Relaxed structures from a DFT study of the reaction Ge2H6(g) → GeH3* + GeH3* (dissociative adsorption) at the two atoms of one dimer (bare Si and bare Si) on otherwise H-covered Si(001)-2×1, with one C atom just under the site

They can include metastable forms and reference structures, such as a clean host or a free molecule. Learned potentials proposed many of the starting structures, and made any amorphous part.

A slab (CH46Si111), relaxed in r2SCAN+rVV10 with the first 64 atoms held:
158
Lattice="15.3748 0 0 0 15.3748 0 0 0 27.5" pbc="T T F"
H 1.922 0.789 6
H 5.766 0.789 6
H 9.609 0.789 6
H 13.453 0.789 6
H 1.922 3.055 6
H 5.766 3.055 6
H 9.609 3.055 6
H 13.453 3.055 6
H 1.922 4.633 6
H 5.766 4.633 6
H 9.609 4.633 6
H 13.453 4.633 6
H 1.922 6.899 6
H 5.766 6.899 6
H 9.609 6.899 6
H 13.453 6.899 6
H 1.922 8.476 6
H 5.766 8.476 6
H 9.609 8.476 6
H 13.453 8.476 6
H 1.922 10.742 6
H 5.766 10.742 6
H 9.609 10.742 6
H 13.453 10.742 6
H 1.922 12.32 6
H 5.766 12.32 6
H 9.609 12.32 6
H 13.453 12.32 6
H 1.922 14.586 6
H 5.766 14.586 6
H 9.609 14.586 6
H 13.453 14.586 6
Si 1.922 1.922 6.968
Si 5.766 1.922 6.968
Si 9.609 1.922 6.968
Si 13.453 1.922 6.968
Si 1.922 5.766 6.968
Si 5.766 5.766 6.968
Si 9.609 5.766 6.968
Si 13.453 5.766 6.968
Si 1.922 9.609 6.968
Si 5.766 9.609 6.968
Si 9.609 9.609 6.968
Si 13.453 9.609 6.968
Si 1.922 13.453 6.968
Si 5.766 13.453 6.968
Si 9.609 13.453 6.968
Si 13.453 13.453 6.968
Si 0 1.922 8.327
Si 3.844 1.922 8.327
Si 7.687 1.922 8.327
Si 11.531 1.922 8.327
Si 0 5.766 8.327
Si 3.844 5.766 8.327
Si 7.687 5.766 8.327
Si 11.531 5.766 8.327
Si 0 9.609 8.327
Si 3.844 9.609 8.327
Si 7.687 9.609 8.327
Si 11.531 9.609 8.327
Si 0 13.453 8.327
Si 3.844 13.453 8.327
Si 7.687 13.453 8.327
Si 11.531 13.453 8.327
Si 11.559 0 9.69
Si 15.329 0.001 9.689
Si 7.646 3.832 9.656
Si 15.356 3.847 9.69
Si 3.901 3.857 9.695
Si 11.568 3.851 9.688
Si 3.903 7.675 9.694
Si 7.667 7.695 9.67
Si 11.575 7.68 9.691
Si 15.361 7.685 9.687
Si 3.856 11.535 9.677
Si 7.638 11.536 9.673
Si 11.553 11.53 9.692
Si 15.32 11.528 9.694
Si 3.865 15.373 9.68
Si 7.647 15.372 9.678
Si 9.583 3.82 10.923
Si 9.582 11.544 10.949
Si 1.912 0.001 10.957
Si 1.946 3.852 10.963
Si 1.949 7.68 10.963
Si 9.607 7.674 10.957
Si 1.905 11.531 10.958
Si 9.596 15.363 10.956
Si 13.441 0.007 11.146
Si 13.462 3.845 11.127
Si 5.809 3.871 11.142
Si 5.815 7.662 11.138
Si 13.47 7.69 11.126
Si 5.747 11.549 11.103
Si 5.756 15.369 11.11
Si 13.43 11.516 11.158
Si 1.918 1.925 12.271
Si 9.585 1.916 12.25
Si 9.516 5.729 12.26
Si 2.043 5.766 12.291
Si 1.909 9.607 12.271
Si 9.592 9.611 12.256
Si 1.905 13.454 12.273
Si 9.589 13.452 12.284
Si 5.751 1.92 12.489
Si 13.48 5.77 12.515
Si 5.727 9.621 12.471
Si 5.753 13.456 12.523
Si 13.431 13.453 12.545
Si 13.435 1.94 12.55
Si 6.109 5.77 12.588
Si 13.416 9.58 12.571
C 7.922 5.764 13.474
Si 7.758 2.044 13.721
Si 11.397 5.799 13.701
Si 7.72 9.572 13.722
Si 0.114 1.937 13.777
Si 3.74 1.921 13.751
Si 11.372 1.95 13.769
Si 0.175 5.768 13.751
Si 3.93 5.766 13.781
Si 11.346 9.52 13.805
Si 0.106 9.593 13.78
Si 3.73 9.614 13.751
Si 11.393 13.447 13.787
Si 0.098 13.454 13.775
Si 3.722 13.454 13.76
Si 7.775 13.471 13.78
Si 8.598 7.423 14.189
Si 8.3 4.21 14.623
Si 10.695 3.921 14.896
Si 0.718 0.006 14.986
Si 3.127 0.004 14.979
Si 10.776 0.02 14.982
Si 8.369 0.089 14.976
Si 0.777 3.857 14.982
Si 3.192 3.855 14.975
Si 0.779 7.675 14.985
Si 3.194 7.677 14.975
Si 0.715 11.526 14.987
Si 3.124 11.531 14.979
Si 8.389 11.493 14.989
Si 10.795 11.495 14.983
Si 10.726 7.588 15.078
H 7.639 4.433 15.941
H 11.051 3.936 16.346
H 0.192 0.008 16.383
H 3.668 0.003 16.371
H 11.299 0.033 16.381
H 7.837 0.071 16.371
H 3.712 3.805 16.374
H 0.258 3.872 16.382
H 0.264 7.657 16.386
H 3.715 7.73 16.374
H 0.189 11.526 16.384
H 3.666 11.528 16.37
H 7.841 11.474 16.377
H 11.302 11.504 16.387

A slab (CGe2H52Si111), relaxed in r2SCAN+rVV10 with the first 64 atoms held:
166
Lattice="15.3748 0 0 0 15.3748 0 0 0 27.5" pbc="T T F"
H 1.922 0.789 6
H 5.766 0.789 6
H 9.609 0.789 6
H 13.453 0.789 6
H 1.922 3.055 6
H 5.766 3.055 6
H 9.609 3.055 6
H 13.453 3.055 6
H 1.922 4.633 6
H 5.766 4.633 6
H 9.609 4.633 6
H 13.453 4.633 6
H 1.922 6.899 6
H 5.766 6.899 6
H 9.609 6.899 6
H 13.453 6.899 6
H 1.922 8.476 6
H 5.766 8.476 6
H 9.609 8.476 6
H 13.453 8.476 6
H 1.922 10.742 6
H 5.766 10.742 6
H 9.609 10.742 6
H 13.453 10.742 6
H 1.922 12.32 6
H 5.766 12.32 6
H 9.609 12.32 6
H 13.453 12.32 6
H 1.922 14.586 6
H 5.766 14.586 6
H 9.609 14.586 6
H 13.453 14.586 6
Si 1.922 1.922 6.968
Si 5.766 1.922 6.968
Si 9.609 1.922 6.968
Si 13.453 1.922 6.968
Si 1.922 5.766 6.968
Si 5.766 5.766 6.968
Si 9.609 5.766 6.968
Si 13.453 5.766 6.968
Si 1.922 9.609 6.968
Si 5.766 9.609 6.968
Si 9.609 9.609 6.968
Si 13.453 9.609 6.968
Si 1.922 13.453 6.968
Si 5.766 13.453 6.968
Si 9.609 13.453 6.968
Si 13.453 13.453 6.968
Si 0 1.922 8.327
Si 3.844 1.922 8.327
Si 7.687 1.922 8.327
Si 11.531 1.922 8.327
Si 0 5.766 8.327
Si 3.844 5.766 8.327
Si 7.687 5.766 8.327
Si 11.531 5.766 8.327
Si 0 9.609 8.327
Si 3.844 9.609 8.327
Si 7.687 9.609 8.327
Si 11.531 9.609 8.327
Si 0 13.453 8.327
Si 3.844 13.453 8.327
Si 7.687 13.453 8.327
Si 11.531 13.453 8.327
Si 11.561 0 9.687
Si 15.329 0.002 9.688
Si 7.652 3.834 9.66
Si 15.354 3.849 9.691
Si 3.902 3.857 9.695
Si 11.566 3.852 9.689
Si 3.904 7.675 9.696
Si 7.664 7.696 9.666
Si 11.572 7.679 9.689
Si 15.359 7.685 9.688
Si 3.86 11.534 9.678
Si 7.643 11.534 9.676
Si 11.553 11.53 9.692
Si 15.32 11.528 9.694
Si 3.865 15.372 9.679
Si 7.648 15.372 9.677
Si 9.588 3.833 10.935
Si 9.601 7.674 10.949
Si 1.912 0.003 10.956
Si 1.946 3.854 10.963
Si 1.949 7.682 10.964
Si 1.907 11.531 10.957
Si 9.588 11.537 10.956
Si 9.599 15.362 10.952
Si 13.441 0.009 11.143
Si 5.811 3.87 11.141
Si 13.458 3.85 11.129
Si 5.815 7.664 11.14
Si 13.467 7.69 11.123
Si 5.751 11.544 11.107
Si 5.756 15.366 11.108
Si 13.43 11.515 11.156
Si 9.591 1.915 12.245
Si 1.919 1.926 12.271
Si 9.509 5.746 12.27
Si 2.038 5.768 12.293
Si 1.909 9.609 12.273
Si 9.602 9.602 12.255
Si 1.905 13.455 12.271
Si 9.594 13.451 12.281
Si 5.751 1.917 12.485
Si 13.434 1.942 12.547
Si 13.458 5.775 12.519
Si 5.738 9.618 12.483
Si 5.756 13.454 12.523
Si 13.43 13.455 12.539
Si 6.116 5.769 12.589
Si 13.403 9.578 12.566
C 7.924 5.758 13.473
Si 7.761 2.026 13.711
Si 0.162 5.767 13.745
Si 11.381 5.838 13.721
Si 7.744 9.547 13.716
Si 0.112 1.938 13.775
Si 3.741 1.921 13.75
Si 11.375 1.951 13.767
Si 3.932 5.767 13.782
Si 11.343 9.488 13.809
Si 0.095 9.596 13.77
Si 3.732 9.619 13.756
Si 11.397 13.444 13.786
Si 0.095 13.457 13.769
Si 3.723 13.457 13.758
Si 7.781 13.463 13.776
Si 8.532 7.378 14.356
Si 8.308 4.19 14.595
Si 10.702 3.93 14.886
Si 0.717 0.006 14.984
Si 3.126 0.005 14.978
Si 10.781 0.019 14.981
Si 8.375 0.08 14.974
Si 0.772 3.86 14.979
Si 3.188 3.856 14.973
Si 0.759 7.677 14.976
Si 3.169 7.679 14.963
Si 0.703 11.527 14.98
Si 3.11 11.537 14.977
Si 8.403 11.481 14.973
Si 10.808 11.48 14.968
Si 10.755 7.594 15.182
H 7.651 4.407 15.921
H 7.588 7.113 15.862
H 11.033 3.931 16.342
H 0.191 0.007 16.382
H 3.666 0.003 16.37
H 11.301 0.032 16.381
H 7.839 0.068 16.368
H 3.706 3.806 16.376
H 0.257 3.873 16.381
H 0.254 7.66 16.382
H 3.662 7.729 16.375
H 0.181 11.528 16.379
H 3.636 11.547 16.376
H 7.869 11.489 16.367
H 11.303 11.497 16.377
H 5.626 9.83 16.455
H 5.654 5.925 16.815
Ge 6.747 6.911 17.204
Ge 6.011 9.132 17.749
H 7.756 6.278 18.151
H 7.148 9.871 18.437
H 4.806 9.031 18.673

A slab (CGe2H52Si111), relaxed in r2SCAN+rVV10 with the first 64 atoms held:
166
Lattice="15.3748 0 0 0 15.3748 0 0 0 27.5" pbc="T T F"
H 1.922 0.789 6
H 5.766 0.789 6
H 9.609 0.789 6
H 13.453 0.789 6
H 1.922 3.055 6
H 5.766 3.055 6
H 9.609 3.055 6
H 13.453 3.055 6
H 1.922 4.633 6
H 5.766 4.633 6
H 9.609 4.633 6
H 13.453 4.633 6
H 1.922 6.899 6
H 5.766 6.899 6
H 9.609 6.899 6
H 13.453 6.899 6
H 1.922 8.476 6
H 5.766 8.476 6
H 9.609 8.476 6
H 13.453 8.476 6
H 1.922 10.742 6
H 5.766 10.742 6
H 9.609 10.742 6
H 13.453 10.742 6
H 1.922 12.32 6
H 5.766 12.32 6
H 9.609 12.32 6
H 13.453 12.32 6
H 1.922 14.586 6
H 5.766 14.586 6
H 9.609 14.586 6
H 13.453 14.586 6
Si 1.922 1.922 6.968
Si 5.766 1.922 6.968
Si 9.609 1.922 6.968
Si 13.453 1.922 6.968
Si 1.922 5.766 6.968
Si 5.766 5.766 6.968
Si 9.609 5.766 6.968
Si 13.453 5.766 6.968
Si 1.922 9.609 6.968
Si 5.766 9.609 6.968
Si 9.609 9.609 6.968
Si 13.453 9.609 6.968
Si 1.922 13.453 6.968
Si 5.766 13.453 6.968
Si 9.609 13.453 6.968
Si 13.453 13.453 6.968
Si 0 1.922 8.327
Si 3.844 1.922 8.327
Si 7.687 1.922 8.327
Si 11.531 1.922 8.327
Si 0 5.766 8.327
Si 3.844 5.766 8.327
Si 7.687 5.766 8.327
Si 11.531 5.766 8.327
Si 0 9.609 8.327
Si 3.844 9.609 8.327
Si 7.687 9.609 8.327
Si 11.531 9.609 8.327
Si 0 13.453 8.327
Si 3.844 13.453 8.327
Si 7.687 13.453 8.327
Si 11.531 13.453 8.327
Si 11.558 0 9.689
Si 15.327 0.001 9.689
Si 7.651 3.834 9.661
Si 15.353 3.849 9.691
Si 3.901 3.857 9.695
Si 11.564 3.853 9.69
Si 3.903 7.674 9.695
Si 7.665 7.695 9.666
Si 11.573 7.679 9.688
Si 15.36 7.684 9.688
Si 3.86 11.534 9.678
Si 7.644 11.535 9.676
Si 11.558 11.532 9.689
Si 15.322 11.528 9.694
Si 3.865 15.372 9.679
Si 7.648 15.372 9.678
Si 9.585 3.837 10.938
Si 9.603 7.676 10.946
Si 9.593 11.546 10.949
Si 1.945 3.852 10.963
Si 1.949 7.678 10.965
Si 1.909 11.528 10.958
Si 1.911 15.373 10.955
Si 9.596 15.366 10.956
Si 13.439 0.007 11.145
Si 13.456 3.85 11.129
Si 5.81 3.87 11.142
Si 5.814 7.663 11.137
Si 13.468 7.691 11.124
Si 5.751 11.544 11.105
Si 5.756 15.366 11.108
Si 13.432 11.515 11.156
Si 9.615 9.612 12.24
Si 1.914 1.921 12.267
Si 9.586 1.921 12.25
Si 2.038 5.765 12.296
Si 9.507 5.751 12.273
Si 1.913 9.605 12.275
Si 1.907 13.451 12.273
Si 9.594 13.454 12.284
Si 5.75 1.917 12.485
Si 13.429 1.941 12.548
Si 13.456 5.774 12.518
Si 5.739 9.616 12.477
Si 5.757 13.453 12.523
Si 13.43 13.452 12.544
Si 6.112 5.771 12.589
Si 13.406 9.58 12.567
C 7.92 5.766 13.476
Si 3.737 1.914 13.743
Si 7.756 2.033 13.719
Si 0.159 5.765 13.744
Si 11.381 5.841 13.722
Si 7.757 9.554 13.687
Si 0.108 1.932 13.772
Si 11.37 1.956 13.772
Si 3.931 5.762 13.789
Si 11.346 9.49 13.805
Si 0.099 9.594 13.773
Si 3.737 9.61 13.757
Si 11.395 13.444 13.791
Si 0.097 13.451 13.773
Si 3.725 13.451 13.759
Si 7.779 13.463 13.779
Si 8.532 7.392 14.351
Si 8.298 4.202 14.608
Si 10.695 3.936 14.891
Si 0.717 0.004 14.984
Si 3.125 0.002 14.977
Si 10.779 0.021 14.983
Si 8.371 0.082 14.976
Si 3.178 3.844 14.966
Si 0.765 3.856 14.975
Si 0.758 7.673 14.978
Si 3.169 7.672 14.972
Si 0.713 11.522 14.985
Si 3.123 11.528 14.98
Si 8.395 11.475 14.972
Si 10.802 11.478 14.971
Si 10.76 7.598 15.181
H 7.565 7.025 15.828
H 7.631 4.434 15.929
H 11.031 3.939 16.347
H 0.191 0.007 16.382
H 3.667 0.006 16.369
H 11.296 0.035 16.384
H 7.838 0.067 16.371
H 3.682 3.771 16.371
H 0.253 3.868 16.378
H 0.25 7.656 16.382
H 3.66 7.723 16.385
H 6.016 8.85 16.423
H 0.19 11.523 16.383
H 3.664 11.527 16.373
H 7.841 11.456 16.36
H 11.298 11.492 16.38
Ge 6.954 7.836 17.064
H 4.997 5.312 17.498
H 8.178 8.52 17.653
Ge 5.913 6.125 18.395
H 7.006 5.252 18.989
H 5.117 6.803 19.501

A slab (CGe2H52Si111), relaxed in r2SCAN+rVV10 with the first 64 atoms held:
166
Lattice="15.3748 0 0 0 15.3748 0 0 0 27.5" pbc="T T F"
H 1.922 0.789 6
H 5.766 0.789 6
H 9.609 0.789 6
H 13.453 0.789 6
H 1.922 3.055 6
H 5.766 3.055 6
H 9.609 3.055 6
H 13.453 3.055 6
H 1.922 4.633 6
H 5.766 4.633 6
H 9.609 4.633 6
H 13.453 4.633 6
H 1.922 6.899 6
H 5.766 6.899 6
H 9.609 6.899 6
H 13.453 6.899 6
H 1.922 8.476 6
H 5.766 8.476 6
H 9.609 8.476 6
H 13.453 8.476 6
H 1.922 10.742 6
H 5.766 10.742 6
H 9.609 10.742 6
H 13.453 10.742 6
H 1.922 12.32 6
H 5.766 12.32 6
H 9.609 12.32 6
H 13.453 12.32 6
H 1.922 14.586 6
H 5.766 14.586 6
H 9.609 14.586 6
H 13.453 14.586 6
Si 1.922 1.922 6.968
Si 5.766 1.922 6.968
Si 9.609 1.922 6.968
Si 13.453 1.922 6.968
Si 1.922 5.766 6.968
Si 5.766 5.766 6.968
Si 9.609 5.766 6.968
Si 13.453 5.766 6.968
Si 1.922 9.609 6.968
Si 5.766 9.609 6.968
Si 9.609 9.609 6.968
Si 13.453 9.609 6.968
Si 1.922 13.453 6.968
Si 5.766 13.453 6.968
Si 9.609 13.453 6.968
Si 13.453 13.453 6.968
Si 0 1.922 8.327
Si 3.844 1.922 8.327
Si 7.687 1.922 8.327
Si 11.531 1.922 8.327
Si 0 5.766 8.327
Si 3.844 5.766 8.327
Si 7.687 5.766 8.327
Si 11.531 5.766 8.327
Si 0 9.609 8.327
Si 3.844 9.609 8.327
Si 7.687 9.609 8.327
Si 11.531 9.609 8.327
Si 0 13.453 8.327
Si 3.844 13.453 8.327
Si 7.687 13.453 8.327
Si 11.531 13.453 8.327
Si 11.564 0 9.685
Si 15.328 0.002 9.69
Si 7.652 3.834 9.66
Si 15.355 3.848 9.691
Si 3.901 3.858 9.695
Si 11.566 3.854 9.691
Si 3.903 7.675 9.695
Si 7.664 7.696 9.667
Si 11.57 7.679 9.692
Si 15.357 7.685 9.689
Si 3.86 11.533 9.679
Si 7.645 11.534 9.676
Si 11.555 11.529 9.693
Si 15.322 11.528 9.693
Si 3.862 15.372 9.676
Si 7.648 15.372 9.675
Si 9.586 3.839 10.938
Si 9.601 15.363 10.944
Si 1.911 0.001 10.957
Si 1.946 3.853 10.963
Si 1.947 7.68 10.963
Si 9.599 7.674 10.954
Si 1.908 11.53 10.957
Si 9.589 11.535 10.958
Si 13.441 0.009 11.147
Si 13.46 3.85 11.129
Si 5.811 3.873 11.14
Si 5.815 7.663 11.138
Si 13.466 7.69 11.128
Si 5.753 11.542 11.105
Si 5.752 15.366 11.101
Si 13.433 11.516 11.156
Si 9.594 1.914 12.237
Si 1.917 1.925 12.271
Si 9.504 5.75 12.279
Si 2.038 5.767 12.293
Si 1.91 9.607 12.272
Si 9.604 9.601 12.262
Si 1.906 13.453 12.272
Si 9.596 13.455 12.274
Si 5.745 1.915 12.476
Si 13.463 5.771 12.522
Si 5.74 9.615 12.482
Si 5.752 13.456 12.515
Si 13.432 13.454 12.542
Si 13.432 1.944 12.552
Si 6.11 5.773 12.592
Si 13.41 9.583 12.569
C 7.918 5.765 13.488
Si 3.741 1.92 13.749
Si 7.758 2.021 13.69
Si 11.383 5.829 13.72
Si 7.744 9.549 13.721
Si 0.112 1.937 13.777
Si 11.368 1.956 13.771
Si 0.167 5.769 13.75
Si 3.93 5.767 13.78
Si 11.352 9.498 13.81
Si 0.103 9.594 13.777
Si 3.734 9.613 13.75
Si 11.394 13.448 13.784
Si 0.098 13.454 13.774
Si 3.725 13.454 13.758
Si 7.777 13.471 13.76
Si 8.525 7.38 14.389
Si 8.281 4.178 14.588
Si 10.68 3.93 14.893
Si 0.719 0.006 14.985
Si 3.128 0.004 14.977
Si 10.775 0.021 14.979
Si 8.368 0.083 14.965
Si 0.777 3.859 14.981
Si 3.192 3.855 14.972
Si 0.774 7.676 14.985
Si 3.19 7.678 14.974
Si 0.716 11.525 14.984
Si 3.125 11.531 14.977
Si 8.383 11.496 14.967
Si 10.796 11.489 14.97
Si 10.777 7.595 15.168
H 7.564 4.359 15.886
H 7.605 7.206 15.924
H 11.015 3.933 16.35
H 7.809 11.524 16.346
H 0.194 0.007 16.383
H 3.669 0.004 16.369
H 11.291 0.032 16.381
H 7.827 0.071 16.357
H 3.712 3.805 16.373
H 0.262 3.871 16.383
H 0.255 7.659 16.385
H 3.716 7.731 16.373
H 0.193 11.527 16.383
H 3.667 11.529 16.369
H 11.298 11.516 16.378
H 9.401 9.85 17.217
H 8.869 5.683 17.441
Ge 7.999 6.927 17.471
H 6.618 6.606 18.052
Ge 9.101 8.878 18.338
H 10.383 8.41 19.003
H 8.177 9.529 19.366

A slab (CGe2H52Si111), relaxed in r2SCAN+rVV10 with the first 64 atoms held:
166
Lattice="15.3748 0 0 0 15.3748 0 0 0 27.5" pbc="T T F"
H 1.922 0.789 6
H 5.766 0.789 6
H 9.609 0.789 6
H 13.453 0.789 6
H 1.922 3.055 6
H 5.766 3.055 6
H 9.609 3.055 6
H 13.453 3.055 6
H 1.922 4.633 6
H 5.766 4.633 6
H 9.609 4.633 6
H 13.453 4.633 6
H 1.922 6.899 6
H 5.766 6.899 6
H 9.609 6.899 6
H 13.453 6.899 6
H 1.922 8.476 6
H 5.766 8.476 6
H 9.609 8.476 6
H 13.453 8.476 6
H 1.922 10.742 6
H 5.766 10.742 6
H 9.609 10.742 6
H 13.453 10.742 6
H 1.922 12.32 6
H 5.766 12.32 6
H 9.609 12.32 6
H 13.453 12.32 6
H 1.922 14.586 6
H 5.766 14.586 6
H 9.609 14.586 6
H 13.453 14.586 6
Si 1.922 1.922 6.968
Si 5.766 1.922 6.968
Si 9.609 1.922 6.968
Si 13.453 1.922 6.968
Si 1.922 5.766 6.968
Si 5.766 5.766 6.968
Si 9.609 5.766 6.968
Si 13.453 5.766 6.968
Si 1.922 9.609 6.968
Si 5.766 9.609 6.968
Si 9.609 9.609 6.968
Si 13.453 9.609 6.968
Si 1.922 13.453 6.968
Si 5.766 13.453 6.968
Si 9.609 13.453 6.968
Si 13.453 13.453 6.968
Si 0 1.922 8.327
Si 3.844 1.922 8.327
Si 7.687 1.922 8.327
Si 11.531 1.922 8.327
Si 0 5.766 8.327
Si 3.844 5.766 8.327
Si 7.687 5.766 8.327
Si 11.531 5.766 8.327
Si 0 9.609 8.327
Si 3.844 9.609 8.327
Si 7.687 9.609 8.327
Si 11.531 9.609 8.327
Si 0 13.453 8.327
Si 3.844 13.453 8.327
Si 7.687 13.453 8.327
Si 11.531 13.453 8.327
Si 11.56 -0.001 9.689
Si 15.328 0.001 9.691
Si 7.657 3.836 9.666
Si 15.359 3.847 9.689
Si 3.902 3.857 9.695
Si 11.563 3.854 9.692
Si 3.903 7.674 9.695
Si 7.656 7.695 9.665
Si 11.563 7.676 9.691
Si 15.36 7.684 9.688
Si 3.863 11.534 9.678
Si 7.645 11.535 9.676
Si 11.559 11.532 9.687
Si 15.328 11.53 9.69
Si 3.863 15.371 9.678
Si 7.647 15.372 9.677
Si 9.589 7.674 10.95
Si 9.595 11.544 10.948
Si 1.911 0.001 10.958
Si 1.948 3.853 10.965
Si 9.59 3.858 10.952
Si 1.947 7.679 10.964
Si 1.911 11.53 10.958
Si 9.597 15.365 10.953
Si 13.439 0.008 11.148
Si 13.462 3.843 11.121
Si 5.809 3.869 11.142
Si 5.81 7.66 11.142
Si 13.463 7.688 11.119
Si 5.753 11.54 11.108
Si 13.439 11.525 11.145
Si 5.753 15.362 11.106
Si 9.586 1.922 12.242
Si 9.581 9.612 12.233
Si 1.917 1.925 12.272
Si 2.041 5.766 12.294
Si 9.448 5.768 12.299
Si 1.915 9.607 12.272
Si 1.907 13.453 12.273
Si 9.59 13.452 12.284
Si 5.743 1.912 12.48
Si 13.478 5.766 12.507
Si 5.745 9.615 12.484
Si 13.432 9.59 12.546
Si 5.754 13.451 12.521
Si 13.432 13.453 12.546
Si 13.433 1.943 12.552
Si 6.101 5.764 12.596
C 7.897 5.757 13.496
Si 7.753 2.011 13.703
Si 0.169 5.764 13.749
Si 11.391 5.77 13.69
Si 7.759 9.506 13.703
Si 0.112 1.936 13.778
Si 3.738 1.921 13.752
Si 11.366 1.954 13.768
Si 3.925 5.769 13.789
Si 0.107 9.597 13.775
Si 3.736 9.612 13.752
Si 11.361 9.577 13.751
Si 7.774 13.447 13.779
Si 0.099 13.453 13.775
Si 3.724 13.453 13.76
Si 11.393 13.451 13.789
Si 8.265 4.175 14.602
Si 8.259 7.338 14.624
Si 10.66 3.915 14.902
Si 10.658 7.625 14.905
Si 0.718 0.005 14.987
Si 3.128 0.003 14.979
Si 10.771 0.023 14.985
Si 8.364 0.069 14.973
Si 0.774 3.857 14.984
Si 3.19 3.855 14.979
Si 0.765 7.676 14.979
Si 3.177 7.681 14.977
Si 8.366 11.45 14.975
Si 0.716 11.526 14.987
Si 3.126 11.528 14.98
Si 10.774 11.501 14.981
H 7.606 4.359 15.929
H 0.191 0.006 16.384
H 3.667 0.003 16.371
H 11.292 0.036 16.384
H 7.83 0.066 16.367
H 3.708 3.803 16.379
H 0.25 3.874 16.383
H 11.021 3.923 16.351
H 0.248 7.659 16.38
H 3.672 7.743 16.383
H 0.188 11.523 16.384
H 3.666 11.528 16.372
H 7.834 11.456 16.37
H 11.301 11.483 16.378
H 5.891 6.387 16.64
Ge 7.21 7.15 16.757
Ge 11.289 7.727 17.192
H 12.711 8.277 17.3
H 6.91 8.554 17.282
H 8.083 6.432 17.784
H 11.239 6.359 17.866
H 10.359 8.675 17.947

A slab (CGe2H52Si111), relaxed in r2SCAN+rVV10 with the first 64 atoms held:
166
Lattice="15.3748 0 0 0 15.3748 0 0 0 27.5" pbc="T T F"
H 1.922 0.789 6
H 5.766 0.789 6
H 9.609 0.789 6
H 13.453 0.789 6
H 1.922 3.055 6
H 5.766 3.055 6
H 9.609 3.055 6
H 13.453 3.055 6
H 1.922 4.633 6
H 5.766 4.633 6
H 9.609 4.633 6
H 13.453 4.633 6
H 1.922 6.899 6
H 5.766 6.899 6
H 9.609 6.899 6
H 13.453 6.899 6
H 1.922 8.476 6
H 5.766 8.476 6
H 9.609 8.476 6
H 13.453 8.476 6
H 1.922 10.742 6
H 5.766 10.742 6
H 9.609 10.742 6
H 13.453 10.742 6
H 1.922 12.32 6
H 5.766 12.32 6
H 9.609 12.32 6
H 13.453 12.32 6
H 1.922 14.586 6
H 5.766 14.586 6
H 9.609 14.586 6
H 13.453 14.586 6
Si 1.922 1.922 6.968
Si 5.766 1.922 6.968
Si 9.609 1.922 6.968
Si 13.453 1.922 6.968
Si 1.922 5.766 6.968
Si 5.766 5.766 6.968
Si 9.609 5.766 6.968
Si 13.453 5.766 6.968
Si 1.922 9.609 6.968
Si 5.766 9.609 6.968
Si 9.609 9.609 6.968
Si 13.453 9.609 6.968
Si 1.922 13.453 6.968
Si 5.766 13.453 6.968
Si 9.609 13.453 6.968
Si 13.453 13.453 6.968
Si 0 1.922 8.327
Si 3.844 1.922 8.327
Si 7.687 1.922 8.327
Si 11.531 1.922 8.327
Si 0 5.766 8.327
Si 3.844 5.766 8.327
Si 7.687 5.766 8.327
Si 11.531 5.766 8.327
Si 0 9.609 8.327
Si 3.844 9.609 8.327
Si 7.687 9.609 8.327
Si 11.531 9.609 8.327
Si 0 13.453 8.327
Si 3.844 13.453 8.327
Si 7.687 13.453 8.327
Si 11.531 13.453 8.327
Si 11.561 0 9.687
Si 15.329 0.002 9.688
Si 7.652 3.834 9.66
Si 15.354 3.849 9.691
Si 3.902 3.857 9.695
Si 11.566 3.852 9.689
Si 3.904 7.675 9.696
Si 7.664 7.696 9.666
Si 11.572 7.679 9.689
Si 15.359 7.685 9.688
Si 3.86 11.534 9.678
Si 7.643 11.534 9.676
Si 11.553 11.53 9.692
Si 15.32 11.528 9.694
Si 3.865 15.372 9.679
Si 7.648 15.372 9.677
Si 9.588 3.833 10.935
Si 9.601 7.674 10.949
Si 1.912 0.003 10.956
Si 1.946 3.854 10.963
Si 1.949 7.682 10.964
Si 1.907 11.531 10.957
Si 9.587 11.537 10.956
Si 9.599 15.362 10.952
Si 13.441 0.009 11.143
Si 5.811 3.87 11.141
Si 13.458 3.85 11.129
Si 5.815 7.664 11.14
Si 13.467 7.69 11.123
Si 5.751 11.544 11.107
Si 5.756 15.366 11.108
Si 13.43 11.515 11.156
Si 9.591 1.915 12.245
Si 1.919 1.926 12.271
Si 9.509 5.746 12.27
Si 2.038 5.768 12.293
Si 1.909 9.609 12.273
Si 9.602 9.602 12.255
Si 1.905 13.455 12.271
Si 9.594 13.451 12.282
Si 5.751 1.917 12.485
Si 13.435 1.942 12.547
Si 13.459 5.775 12.519
Si 5.738 9.618 12.483
Si 5.756 13.454 12.523
Si 13.43 13.455 12.539
Si 6.116 5.769 12.589
Si 13.403 9.579 12.566
C 7.925 5.758 13.473
Si 7.761 2.026 13.71
Si 0.162 5.767 13.745
Si 11.381 5.838 13.721
Si 7.744 9.546 13.716
Si 0.112 1.938 13.775
Si 3.741 1.921 13.75
Si 11.375 1.951 13.767
Si 3.932 5.767 13.783
Si 11.343 9.488 13.809
Si 0.095 9.596 13.77
Si 3.732 9.619 13.756
Si 11.397 13.444 13.786
Si 0.095 13.457 13.769
Si 3.723 13.457 13.757
Si 7.781 13.463 13.776
Si 8.532 7.378 14.357
Si 8.309 4.19 14.595
Si 10.702 3.93 14.885
Si 0.717 0.007 14.984
Si 3.126 0.005 14.978
Si 10.781 0.019 14.981
Si 8.375 0.08 14.974
Si 0.772 3.86 14.979
Si 3.189 3.856 14.973
Si 0.758 7.677 14.976
Si 3.169 7.679 14.963
Si 0.703 11.527 14.98
Si 3.11 11.537 14.977
Si 8.403 11.481 14.973
Si 10.808 11.479 14.968
Si 10.756 7.593 15.182
H 7.651 4.406 15.92
H 7.597 7.118 15.866
H 11.033 3.931 16.342
H 0.191 0.007 16.382
H 3.666 0.003 16.37
H 11.301 0.032 16.381
H 7.839 0.068 16.368
H 3.706 3.806 16.376
H 0.257 3.874 16.381
H 0.254 7.66 16.381
H 3.66 7.731 16.376
H 0.181 11.528 16.379
H 3.637 11.547 16.375
H 7.868 11.488 16.367
H 11.303 11.497 16.378
H 5.622 9.831 16.476
H 5.647 5.929 16.786
Ge 6.742 6.903 17.198
Ge 6.018 9.124 17.762
H 7.738 6.253 18.146
H 7.165 9.853 18.443
H 4.823 9.021 18.699
